Relaxed structures from a DFT study of O at the coincidence interface of Cu(111) with C-terminated 3C-SiC(-1-1-1)

They can include metastable forms and reference structures, such as a clean host or a free molecule. Learned potentials proposed many of the starting structures, and made any amorphous part.

A periodic cell (C36Cu91OSi36), relaxed in r2SCAN with the first 31 atoms held:
164
Lattice="8.8487 2.1895 0 -6.3205 6.5684 0 0 0 24.6943" pbc="T T T"
C 0.001 0.001 20.831
C 5.888 1.471 20.833
C -2.095 2.19 20.832
C 0.859 2.926 20.833
C 3.794 3.65 20.831
C -1.263 5.11 20.837
C 1.683 5.849 20.832
C 4.634 6.554 20.833
C -3.376 7.291 20.832
Si -0.4 1.711 21.481
Si 2.542 2.426 21.503
Si 5.48 3.178 21.503
Si -2.523 3.886 21.495
Si 0.427 4.63 21.495
Si 3.36 5.346 21.503
Si -4.638 6.063 21.481
Si -1.692 6.813 21.495
Si 1.25 7.556 21.481
Cu 0.001 0.001 23.526
Cu -1.202 2.199 23.702
Cu 1.297 2.203 23.661
Cu 3.759 2.185 23.695
Cu 6.296 2.212 23.661
Cu 2.542 4.413 23.695
Cu 5.08 4.353 23.695
Cu -3.814 6.512 23.702
Cu 3.789 6.536 23.661
Cu 1.228 6.618 23.702
Cu -2.509 4.327 23.794
Cu 0.038 4.422 23.794
Cu -1.317 6.581 23.794
Cu 0.02 1.454 1.036
Cu -5.069 5.83 1.036
Cu 1.265 8.05 1.037
Cu 2.542 1.45 1.076
Cu 5.061 1.486 1.098
Cu -1.248 3.649 1.108
Cu 1.285 3.638 1.097
Cu 3.795 3.652 1.098
Cu 6.328 3.668 1.077
Cu -2.534 5.832 1.108
Cu 2.515 5.837 1.076
Cu 5.038 5.832 1.098
Cu -0.001 5.854 1.108
Cu 1.272 0.727 3.105
Cu -2.526 2.925 3.139
Cu 0.014 2.909 3.128
Cu 2.545 2.912 3.143
Cu 5.068 2.936 3.143
Cu 7.597 2.925 3.105
Cu -3.798 5.112 3.129
Cu -1.256 5.111 3.143
Cu 1.273 5.105 3.138
Cu 3.786 5.11 3.144
Cu -2.514 7.306 3.139
Cu 0.015 7.313 3.128
Cu 2.531 7.304 3.105
Cu 0.011 0.003 5.16
Cu -1.259 2.186 5.173
Cu 1.276 2.185 5.179
Cu 3.812 2.196 5.198
Cu 6.337 2.195 5.176
Cu -2.524 4.386 5.176
Cu 0.011 4.372 5.178
Cu 2.54 4.372 5.199
Cu 5.059 4.386 5.197
Cu -3.783 6.579 5.173
Cu -1.245 6.573 5.177
Cu 1.283 6.569 5.174
Cu 3.798 6.576 5.178
Cu 0.006 1.454 7.218
Cu 2.537 1.477 7.238
Cu 5.082 1.462 7.235
Cu -1.26 3.646 7.216
Cu 1.276 3.643 7.235
Cu 6.326 3.637 7.237
Cu 0.029 5.835 7.216
Cu 2.561 5.84 7.238
Cu 5.065 5.849 7.233
Cu -5.047 5.855 7.215
Cu -2.512 5.853 7.215
Cu 1.293 8.029 7.217
Cu 3.808 3.651 7.276
Cu -1.243 5.115 9.244
Cu -3.8 5.157 9.249
Cu 1.275 0.74 9.3
Cu -2.525 2.895 9.255
Cu -0.004 2.883 9.254
Cu 2.529 2.936 9.336
Cu 5.074 2.899 9.337
Cu 7.604 2.915 9.299
Cu 1.317 5.111 9.261
Cu 3.835 5.122 9.337
Cu -2.522 7.329 9.261
Cu 0.069 7.302 9.255
Cu 2.556 7.306 9.3
Cu 0.233 4.22 11.241
Cu -2.755 4.285 11.223
Cu -1.205 6.849 11.245
Cu -6.302 6.572 11.335
Cu -1.34 2.197 11.354
Cu 1.241 2.154 11.387
Cu 6.398 2.186 11.389
Cu 1.332 6.49 11.354
Cu 3.8 6.631 11.386
Cu -3.725 6.66 11.354
Cu 3.762 2.25 11.453
Cu 5.061 4.321 11.455
Cu 2.618 4.403 11.451
O -1.251 5.116 12.058
C 3.795 3.651 13.235
C 0.003 0.002 13.325
C 2.966 0.738 13.271
C -2.117 2.199 13.267
C 0.83 2.931 13.273
C -4.195 4.389 13.276
C 1.688 5.825 13.271
C -0.42 8.011 13.272
C -1.26 5.111 13.503
Si -0.426 1.704 13.875
Si 2.523 2.44 13.867
Si 5.48 3.154 13.867
Si 3.383 5.359 13.868
Si -4.629 6.09 13.876
Si 1.271 7.537 13.876
Si -2.561 3.863 13.966
Si 0.471 4.609 13.97
Si -1.693 6.861 13.969
C -0.425 1.71 15.79
C 2.532 2.44 15.783
C 5.475 3.163 15.782
C -2.534 3.887 15.838
C 0.434 4.62 15.84
C 3.377 5.35 15.783
C -4.626 6.086 15.791
C -1.685 6.825 15.84
C 1.265 7.536 15.79
Si 1.265 1.221 16.407
Si 4.211 1.96 16.433
Si 7.164 2.675 16.407
Si -0.839 3.401 16.439
Si 2.122 4.136 16.433
Si 5.052 4.857 16.432
Si -2.954 5.599 16.439
Si 0.007 6.332 16.439
Si 2.955 7.057 16.408
C 1.266 1.219 18.306
C 4.21 1.952 18.322
C 7.164 2.677 18.306
C -0.837 3.407 18.325
C 2.116 4.14 18.322
C 5.058 4.86 18.321
C -2.95 5.593 18.325
C 0 6.33 18.326
C 2.953 7.056 18.307
Si 0.002 0.001 18.927
Si 5.897 1.467 18.941
Si -2.1 2.189 18.941
Si 0.852 2.92 18.941
Si 3.794 3.651 18.95
Si 1.687 5.845 18.941
Si 4.633 6.563 18.941
Si -3.373 7.296 18.941
Si -1.262 5.11 18.95

A periodic cell (C36Cu91OSi36), relaxed in r2SCAN with the first 31 atoms held:
164
Lattice="8.8487 2.1895 0 -6.3205 6.5684 0 0 0 24.6943" pbc="T T T"
C 0.001 0.001 20.831
C 5.888 1.471 20.833
C -2.095 2.19 20.832
C 0.859 2.926 20.833
C 3.794 3.65 20.831
C -1.263 5.11 20.837
C 1.683 5.849 20.832
C 4.634 6.554 20.833
C -3.376 7.291 20.832
Si -0.4 1.711 21.481
Si 2.542 2.426 21.503
Si 5.48 3.178 21.503
Si -2.523 3.886 21.495
Si 0.427 4.63 21.495
Si 3.36 5.346 21.503
Si -4.638 6.063 21.481
Si -1.692 6.813 21.495
Si 1.25 7.556 21.481
Cu 0.001 0.001 23.526
Cu -1.202 2.199 23.702
Cu 1.297 2.203 23.661
Cu 3.759 2.185 23.695
Cu 6.296 2.212 23.661
Cu 2.542 4.413 23.695
Cu 5.08 4.353 23.695
Cu -3.814 6.512 23.702
Cu 3.789 6.536 23.661
Cu 1.228 6.618 23.702
Cu -2.509 4.327 23.794
Cu 0.038 4.422 23.794
Cu -1.317 6.581 23.794
Cu 0.076 1.44 1.028
Cu -5.013 5.816 1.044
Cu 1.321 8.037 1.032
Cu 2.599 1.437 1.075
Cu 5.117 1.473 1.098
Cu -1.195 3.637 1.104
Cu 1.341 3.627 1.086
Cu 3.853 3.643 1.091
Cu 6.384 3.656 1.075
Cu -2.481 5.817 1.114
Cu 0.053 5.844 1.104
Cu 2.571 5.827 1.075
Cu 5.094 5.821 1.104
Cu 1.383 0.703 3.104
Cu -2.418 2.904 3.138
Cu 0.122 2.885 3.111
Cu 2.655 2.896 3.126
Cu 5.176 2.916 3.135
Cu 7.707 2.898 3.094
Cu -3.694 5.086 3.147
Cu -1.153 5.086 3.144
Cu 1.374 5.08 3.129
Cu 3.891 5.092 3.146
Cu -2.411 7.281 3.142
Cu 0.118 7.288 3.123
Cu 2.636 7.278 3.109
Cu -1.094 2.151 5.154
Cu 1.45 2.161 5.154
Cu 3.97 2.166 5.181
Cu 6.493 2.163 5.158
Cu -2.369 4.349 5.193
Cu 0.163 4.329 5.172
Cu 2.688 4.35 5.191
Cu 5.217 4.363 5.187
Cu -6.144 6.535 5.154
Cu -3.624 6.541 5.19
Cu -1.094 6.535 5.176
Cu 1.431 6.53 5.167
Cu 3.949 6.542 5.205
Cu 0.263 1.433 7.167
Cu 2.766 1.428 7.234
Cu 5.283 1.416 7.213
Cu -1.055 3.579 7.227
Cu 1.483 3.607 7.239
Cu 4 3.625 7.232
Cu 6.534 3.612 7.2
Cu -2.306 5.798 7.241
Cu 0.22 5.768 7.206
Cu 1.494 7.978 7.188
Cu -4.833 5.806 7.253
Cu 2.742 5.8 7.258
Cu 5.271 5.806 7.266
Cu 7.949 2.921 9.126
Cu 5.294 2.891 9.227
Cu 0.287 7.192 9.207
Cu 1.57 0.685 9.309
Cu -2.28 2.85 9.322
Cu 0.274 2.859 9.288
Cu 2.784 2.877 9.298
Cu -0.992 4.996 9.255
Cu 1.539 5.042 9.317
Cu -3.507 5.083 9.33
Cu 4.06 5.077 9.334
Cu -2.235 7.251 9.293
Cu 2.801 7.26 9.32
Cu 6.848 2.237 10.975
Cu -0.93 6.25 11.279
Cu -0.994 2.171 11.385
Cu 1.496 2.156 11.383
Cu 3.978 2.238 11.36
Cu 0.348 4.234 11.389
Cu -2.225 4.326 11.404
Cu 2.893 4.354 11.412
Cu 1.622 6.433 11.357
Cu -6 6.515 11.354
Cu -3.473 6.622 11.387
Cu 4.173 6.563 11.364
Cu 5.411 4.323 11.458
O 5.623 1.41 12.081
C 0.786 2.933 13.24
C 3.759 3.651 13.246
C 2.902 0.737 13.302
C 8.791 2.194 13.315
C 6.686 4.389 13.251
C -1.311 5.133 13.251
C 1.637 5.846 13.286
C 4.596 6.582 13.32
C 5.816 1.459 13.504
Si -0.47 1.709 13.874
Si 2.483 2.442 13.865
Si -2.571 3.905 13.889
Si 0.373 4.636 13.882
Si 3.332 5.363 13.873
Si -4.686 6.092 13.886
Si 1.252 7.537 13.944
Si 5.424 3.218 13.961
Si -1.786 6.776 13.995
C -0.46 1.715 15.786
C 2.492 2.444 15.78
C 5.439 3.182 15.834
C -2.559 3.899 15.798
C 0.384 4.628 15.789
C 3.338 5.356 15.79
C -4.673 6.087 15.804
C 1.229 7.544 15.828
C -1.736 6.801 15.858
Si 1.23 1.223 16.41
Si 4.17 1.954 16.434
Si 7.135 2.687 16.43
Si -0.874 3.413 16.421
Si 2.075 4.143 16.413
Si 5.021 4.884 16.436
Si -2.999 5.588 16.449
Si -0.034 6.323 16.44
Si 2.922 7.058 16.428
C 1.244 1.222 18.308
C 4.188 1.951 18.322
C 7.146 2.682 18.318
C -0.857 3.411 18.315
C 2.088 4.143 18.31
C 5.038 4.872 18.324
C -2.976 5.589 18.333
C -0.022 6.329 18.326
C 2.931 7.056 18.32
Si 2.927 0.728 18.942
Si 5.879 1.468 18.942
Si 8.834 2.193 18.933
Si 0.832 2.924 18.938
Si 3.773 3.655 18.942
Si 6.731 4.385 18.942
Si 1.666 5.845 18.943
Si -1.283 5.11 18.95
Si 4.612 6.566 18.951

A periodic cell (C36Cu91OSi36), relaxed in r2SCAN with the first 31 atoms held:
164
Lattice="8.8487 2.1895 0 -6.3205 6.5684 0 0 0 24.6943" pbc="T T T"
C 0.001 0.001 20.831
C 5.888 1.471 20.833
C -2.095 2.19 20.832
C 0.859 2.926 20.833
C 3.794 3.65 20.831
C -1.263 5.11 20.837
C 1.683 5.849 20.832
C 4.634 6.554 20.833
C -3.376 7.291 20.832
Si -0.4 1.711 21.481
Si 2.542 2.426 21.503
Si 5.48 3.178 21.503
Si -2.523 3.886 21.495
Si 0.427 4.63 21.495
Si 3.36 5.346 21.503
Si -4.638 6.063 21.481
Si -1.692 6.813 21.495
Si 1.25 7.556 21.481
Cu 0.001 0.001 23.526
Cu -1.202 2.199 23.702
Cu 1.297 2.203 23.661
Cu 3.759 2.185 23.695
Cu 6.296 2.212 23.661
Cu 2.542 4.413 23.695
Cu 5.08 4.353 23.695
Cu -3.814 6.512 23.702
Cu 3.789 6.536 23.661
Cu 1.228 6.618 23.702
Cu -2.509 4.327 23.794
Cu 0.038 4.422 23.794
Cu -1.317 6.581 23.794
Cu 0.039 1.512 1.041
Cu -5.054 5.888 1.038
Cu 1.282 8.108 1.03
Cu 2.558 1.506 1.078
Cu 5.078 1.541 1.093
Cu -1.228 3.708 1.107
Cu 1.306 3.696 1.092
Cu 3.816 3.71 1.091
Cu 6.348 3.728 1.078
Cu -2.517 5.888 1.109
Cu 0.019 5.912 1.101
Cu 2.535 5.897 1.069
Cu 5.059 5.893 1.094
Cu 1.309 0.833 3.115
Cu -2.487 3.04 3.132
Cu 0.055 3.019 3.124
Cu 2.583 3.023 3.134
Cu 5.103 3.044 3.135
Cu 7.632 3.033 3.106
Cu -3.764 5.224 3.131
Cu -1.218 5.224 3.139
Cu 1.309 5.217 3.123
Cu 3.827 5.226 3.124
Cu -2.483 7.411 3.144
Cu 0.044 7.422 3.123
Cu 2.559 7.415 3.102
Cu 0.06 0.161 5.17
Cu 1.34 2.344 5.171
Cu -1.2 2.352 5.159
Cu 3.865 2.352 5.194
Cu 6.385 2.354 5.17
Cu 0.071 4.538 5.163
Cu 2.606 4.547 5.161
Cu -2.47 4.557 5.17
Cu 5.119 4.554 5.171
Cu -3.731 6.734 5.198
Cu -1.198 6.731 5.19
Cu 1.32 6.727 5.168
Cu 3.841 6.744 5.169
Cu 0.088 1.669 7.2
Cu 5.146 1.666 7.243
Cu -3.727 3.891 7.199
Cu -1.184 3.871 7.19
Cu 1.394 3.878 7.177
Cu 3.89 3.869 7.227
Cu 6.401 3.863 7.206
Cu 0.081 6.035 7.245
Cu -4.981 6.063 7.249
Cu 2.601 6.065 7.218
Cu 1.341 8.228 7.219
Cu 2.618 1.681 7.256
Cu -2.444 6.06 7.262
Cu 0.195 3.236 9.13
Cu -2.468 3.221 9.189
Cu 7.687 3.151 9.23
Cu 3.851 5.406 9.237
Cu 1.359 1.017 9.32
Cu 3.91 1.014 9.332
Cu 2.665 3.192 9.317
Cu 5.172 3.175 9.278
Cu -3.694 5.408 9.324
Cu -1.171 5.362 9.324
Cu 1.375 5.373 9.298
Cu 0.112 7.529 9.299
Cu 2.631 7.572 9.311
Cu -0.959 2.641 10.978
Cu 5.003 4.794 11.215
Cu 0.105 0.272 11.345
Cu 6.433 2.298 11.357
Cu 1.347 2.549 11.368
Cu 3.89 2.601 11.43
Cu 0.088 4.748 11.399
Cu 2.588 4.709 11.425
Cu -2.387 4.758 11.425
Cu 1.433 6.798 11.372
Cu -1.156 6.896 11.416
Cu 3.97 6.936 11.378
Cu -3.654 6.986 11.362
O 6.581 4.132 12.08
C -1.28 5.057 13.24
C 1.672 5.782 13.24
C 0.811 2.869 13.3
C 3.773 3.596 13.275
C 4.637 6.518 13.272
C -3.383 7.258 13.324
C -0.44 7.984 13.268
C 2.511 8.711 13.31
C 6.702 4.295 13.503
Si 2.503 2.388 13.889
Si -2.549 3.879 13.943
Si 0.408 4.574 13.886
Si 3.366 5.306 13.866
Si -4.647 6.039 13.875
Si -1.705 6.765 13.89
Si 1.25 7.496 13.874
Si -0.396 1.637 13.959
Si 5.404 3.067 13.995
C -0.429 1.666 15.838
C 2.511 2.399 15.803
C -2.538 3.863 15.823
C 0.406 4.593 15.79
C 3.361 5.317 15.78
C -4.644 6.045 15.795
C -1.696 6.773 15.799
C 1.25 7.502 15.788
C 5.446 3.109 15.857
Si 1.26 1.178 16.434
Si 4.183 1.898 16.448
Si 7.152 2.632 16.435
Si -0.847 3.378 16.435
Si 2.095 4.106 16.415
Si 5.038 4.833 16.432
Si -2.964 5.568 16.433
Si -0.012 6.294 16.422
Si 2.939 7.022 16.41
C 1.26 1.194 18.324
C 4.197 1.919 18.332
C 7.157 2.653 18.323
C -0.843 3.39 18.322
C 2.101 4.122 18.311
C 5.05 4.845 18.32
C -2.958 5.574 18.323
C -0.009 6.309 18.316
C 2.942 7.035 18.308
Si 0.845 2.903 18.941
Si 3.784 3.631 18.943
Si 6.742 4.362 18.942
Si -1.269 5.093 18.949
Si 1.677 5.827 18.939
Si 4.625 6.548 18.942
Si -0.432 8.013 18.945
Si 2.523 8.738 18.935
Si -3.381 7.272 18.951

A periodic cell (C36Cu90OSi36), relaxed in r2SCAN with the first 31 atoms held:
163
Lattice="8.8487 2.1895 0 -6.3205 6.5684 0 0 0 24.6943" pbc="T T T"
C 0.001 0.001 20.831
C 5.888 1.471 20.833
C -2.095 2.19 20.832
C 0.859 2.926 20.833
C 3.794 3.65 20.831
C -1.263 5.11 20.837
C 1.683 5.849 20.832
C 4.634 6.554 20.833
C -3.376 7.291 20.832
Si -0.4 1.711 21.481
Si 2.542 2.426 21.503
Si 5.48 3.178 21.503
Si -2.523 3.886 21.495
Si 0.427 4.63 21.495
Si 3.36 5.346 21.503
Si -4.638 6.063 21.481
Si -1.692 6.813 21.495
Si 1.25 7.556 21.481
Cu 0.001 0.001 23.526
Cu -1.202 2.199 23.702
Cu 1.297 2.203 23.661
Cu 3.759 2.185 23.695
Cu 6.296 2.212 23.661
Cu 2.542 4.413 23.695
Cu 5.08 4.353 23.695
Cu -3.814 6.512 23.702
Cu 3.789 6.536 23.661
Cu 1.228 6.618 23.702
Cu -2.509 4.327 23.794
Cu 0.038 4.422 23.794
Cu -1.317 6.581 23.794
Cu 0.038 1.457 1.049
Cu 2.561 1.451 1.092
Cu 5.078 1.485 1.111
Cu 1.303 3.64 1.109
Cu -1.23 3.652 1.122
Cu 3.812 3.652 1.109
Cu 6.345 3.67 1.091
Cu -5.051 5.832 1.051
Cu -2.515 5.833 1.123
Cu 2.533 5.841 1.089
Cu 5.058 5.836 1.109
Cu 0.017 5.857 1.12
Cu 1.281 8.052 1.05
Cu 1.306 0.731 3.133
Cu 7.628 2.933 3.127
Cu 2.56 7.31 3.128
Cu -2.494 2.931 3.161
Cu 0.049 2.917 3.155
Cu 2.578 2.915 3.167
Cu 5.098 2.937 3.164
Cu -3.764 5.116 3.155
Cu -1.222 5.118 3.175
Cu 1.303 5.11 3.16
Cu 3.819 5.114 3.159
Cu -2.481 7.307 3.17
Cu 0.043 7.318 3.157
Cu 0.054 0.016 5.192
Cu -1.21 2.206 5.21
Cu 1.328 2.194 5.213
Cu 3.867 2.198 5.234
Cu 6.386 2.211 5.21
Cu -2.472 4.394 5.21
Cu 0.067 4.383 5.224
Cu 2.587 4.381 5.223
Cu 5.107 4.395 5.218
Cu -3.733 6.581 5.216
Cu -1.192 6.585 5.23
Cu 1.328 6.578 5.211
Cu 3.841 6.579 5.2
Cu -5 5.852 7.235
Cu 0.067 1.485 7.256
Cu 2.621 1.483 7.267
Cu 5.15 1.476 7.304
Cu 3.876 3.65 7.298
Cu -1.196 3.68 7.284
Cu 1.35 3.652 7.289
Cu 6.391 3.676 7.276
Cu 2.61 5.841 7.272
Cu -2.43 5.863 7.26
Cu 0.092 5.856 7.294
Cu 5.126 5.856 7.259
Cu 1.342 8.046 7.263
Cu 1.287 0.798 9.313
Cu 5.176 2.946 9.348
Cu 7.676 2.946 9.332
Cu 0.068 2.954 9.334
Cu -3.695 5.072 9.302
Cu 0.133 7.323 9.341
Cu 2.642 7.313 9.321
Cu 2.651 2.946 9.371
Cu -2.435 2.972 9.351
Cu 1.369 5.106 9.356
Cu 3.898 5.124 9.365
Cu -1.144 5.177 9.357
O -3.135 6.909 9.503
Cu 0.117 0.041 11.356
Cu -1.215 2.221 11.395
Cu 6.447 2.177 11.392
Cu 1.281 2.329 11.39
Cu 0.081 4.426 11.427
Cu -2.363 4.537 11.446
Cu 1.484 6.549 11.374
Cu 4.026 6.686 11.39
Cu -3.462 6.935 11.358
Cu 3.979 2.446 11.496
Cu 2.675 4.465 11.48
Cu 5.242 4.504 11.477
Cu -0.998 6.632 11.495
C -1.274 5.113 13.245
C 2.924 0.727 13.291
C 8.831 2.186 13.327
C 0.811 2.925 13.284
C 3.773 3.65 13.266
C -4.215 4.381 13.302
C 6.713 4.379 13.267
C 1.684 5.821 13.282
C -0.439 8.012 13.265
Si -0.444 1.697 13.881
Si 2.501 2.432 13.876
Si 5.463 3.153 13.874
Si -2.538 3.89 13.894
Si 0.412 4.624 13.899
Si 3.369 5.356 13.891
Si -4.653 6.082 13.882
Si -1.715 6.811 13.893
Si 1.256 7.532 13.878
C -0.438 1.706 15.791
C 2.515 2.433 15.784
C 5.466 3.157 15.78
C -2.532 3.894 15.793
C 0.408 4.623 15.795
C 3.365 5.348 15.793
C -4.644 6.08 15.795
C -1.695 6.808 15.791
C 1.251 7.534 15.789
Si 1.251 1.214 16.409
Si 4.2 1.945 16.41
Si 7.153 2.671 16.409
Si -0.851 3.404 16.422
Si 2.098 4.136 16.415
Si 5.051 4.862 16.412
Si -2.962 5.594 16.418
Si -0.011 6.325 16.42
Si 2.941 7.054 16.413
C 1.258 1.216 18.308
C 4.204 1.945 18.308
C 7.157 2.675 18.307
C -0.843 3.407 18.315
C 2.102 4.139 18.31
C 5.056 4.861 18.308
C -2.955 5.591 18.313
C -0.009 6.327 18.314
C 2.944 7.054 18.309
Si 5.891 1.464 18.936
Si -2.105 2.189 18.937
Si 8.844 2.189 18.928
Si 0.844 2.92 18.937
Si 3.788 3.649 18.936
Si -1.269 5.108 18.945
Si 1.677 5.843 18.938
Si 4.628 6.562 18.936
Si -3.379 7.293 18.936

A slab (C36Cu91OSi36, net moment 6.8 μB), relaxed in r2SCAN with the first 31 atoms held:
164
Lattice="8.8487 2.1895 0 -6.3205 6.5684 0 0 0 35.66" pbc="T T F"
C 0.001 0 13.914
C 5.888 1.47 13.917
C -2.095 2.189 13.915
C 0.859 2.925 13.917
C 3.794 3.649 13.915
C -1.263 5.109 13.92
C 1.683 5.848 13.915
C 4.634 6.553 13.917
C -3.376 7.29 13.915
Si -0.4 1.71 14.564
Si 2.542 2.425 14.586
Si 5.479 3.177 14.586
Si -2.523 3.885 14.578
Si 0.427 4.629 14.578
Si 3.36 5.345 14.586
Si -4.638 6.062 14.564
Si -1.692 6.812 14.578
Si 1.25 7.555 14.564
Cu 0.001 0 16.609
Cu 1.297 2.202 16.744
Cu 6.296 2.211 16.744
Cu 3.789 6.535 16.744
Cu -1.202 2.198 16.786
Cu 3.759 2.184 16.779
Cu 2.542 4.412 16.779
Cu 5.08 4.352 16.779
Cu -3.814 6.511 16.786
Cu 1.227 6.617 16.786
Cu -2.509 4.326 16.877
Cu 0.038 4.421 16.877
Cu -1.317 6.58 16.877
O -0.493 7.961 4.959
C 5.916 1.468 6.284
C 2.951 0.732 6.499
C 0.829 2.91 6.498
C 3.777 3.649 6.495
C -4.213 4.378 6.5
C 6.728 4.366 6.508
C -1.264 5.115 6.502
C 1.687 5.825 6.497
C 2.52 8.747 6.506
Si -0.432 1.693 6.936
Si 2.517 2.432 6.931
Si -2.529 3.89 6.937
Si 0.419 4.615 6.932
Si 3.371 5.351 6.934
Si -4.636 6.08 6.935
Si 5.448 3.165 6.963
Si -1.697 6.807 6.966
Si 1.271 7.515 6.962
C -0.423 1.701 8.881
C 2.527 2.433 8.878
C 5.478 3.154 8.877
C -2.525 3.892 8.88
C 0.422 4.622 8.879
C 3.374 5.352 8.88
C -4.632 6.082 8.879
C -1.674 6.823 8.872
C 1.26 7.541 8.877
Si 1.264 1.216 9.496
Si 4.209 1.95 9.503
Si 7.164 2.675 9.499
Si -0.84 3.405 9.498
Si 2.108 4.137 9.496
Si 5.059 4.863 9.497
Si -2.946 5.595 9.495
Si 0.004 6.323 9.503
Si 2.951 7.055 9.496
C 1.265 1.216 11.39
C 4.21 1.945 11.394
C 7.164 2.676 11.391
C -0.837 3.406 11.393
C 2.109 4.139 11.392
C 5.061 4.862 11.391
C -2.947 5.593 11.389
C -0.001 6.328 11.394
C 2.951 7.055 11.39
Si 0.001 0 12.017
Si 5.897 1.464 12.025
Si -2.1 2.19 12.024
Si 0.85 2.92 12.024
Si 3.793 3.65 12.025
Si -1.262 5.108 12.03
Si 1.684 5.843 12.024
Si 4.635 6.564 12.022
Si -3.372 7.293 12.024
Cu 0.018 1.449 18.833
Cu -5.07 5.825 18.833
Cu 1.263 8.044 18.833
Cu 2.539 1.444 18.871
Cu 5.059 1.477 18.89
Cu -1.25 3.643 18.9
Cu 1.283 3.634 18.889
Cu 3.793 3.646 18.888
Cu 6.327 3.66 18.871
Cu -2.536 5.824 18.9
Cu -0.003 5.848 18.901
Cu 2.514 5.834 18.871
Cu 5.038 5.827 18.889
Cu 1.262 0.717 20.917
Cu -2.532 2.915 20.945
Cu 0.008 2.904 20.938
Cu 2.535 2.903 20.945
Cu 5.059 2.922 20.946
Cu 7.588 2.916 20.918
Cu -3.806 5.099 20.937
Cu 1.263 5.098 20.946
Cu 3.78 5.099 20.945
Cu -2.526 7.291 20.945
Cu 0.002 7.302 20.94
Cu 2.521 7.295 20.918
Cu -1.265 5.101 20.953
Cu -1.268 2.176 22.997
Cu 1.261 2.171 22.998
Cu 3.793 2.176 23.006
Cu 6.32 2.182 22.998
Cu -2.538 4.369 23.002
Cu -0.006 4.363 23.002
Cu 2.52 4.361 23.006
Cu 5.049 4.37 23.005
Cu -3.8 6.555 22.997
Cu -1.266 6.558 23.002
Cu 1.259 6.557 22.997
Cu 3.779 6.556 22.998
Cu 2.523 8.745 22.993
Cu -0.008 1.445 25.064
Cu 2.521 1.445 25.066
Cu 5.052 1.446 25.066
Cu -1.274 3.635 25.065
Cu 1.253 3.632 25.066
Cu 3.783 3.635 25.067
Cu 6.312 3.637 25.064
Cu -5.065 5.825 25.063
Cu -2.536 5.827 25.066
Cu -0.008 5.824 25.065
Cu 2.518 5.824 25.065
Cu 5.046 5.828 25.065
Cu 1.257 8.015 25.064
Cu 1.253 0.708 27.121
Cu -2.542 2.899 27.122
Cu -0.014 2.897 27.123
Cu 2.515 2.898 27.122
Cu 5.045 2.898 27.122
Cu 7.572 2.898 27.12
Cu -3.803 5.089 27.123
Cu -1.275 5.087 27.123
Cu 1.252 5.086 27.123
Cu 3.78 5.089 27.122
Cu -2.538 7.278 27.123
Cu -0.01 7.276 27.123
Cu 2.516 7.277 27.121
Cu -1.278 2.166 29.164
Cu 1.251 2.167 29.164
Cu 3.78 2.167 29.164
Cu 6.308 2.165 29.163
Cu -2.54 4.356 29.165
Cu -0.012 4.355 29.166
Cu 2.516 4.356 29.165
Cu 5.043 4.356 29.164
Cu -3.803 6.547 29.164
Cu -1.275 6.545 29.166
Cu 1.253 6.544 29.165
Cu 3.781 6.546 29.164
Cu 2.516 8.735 29.163
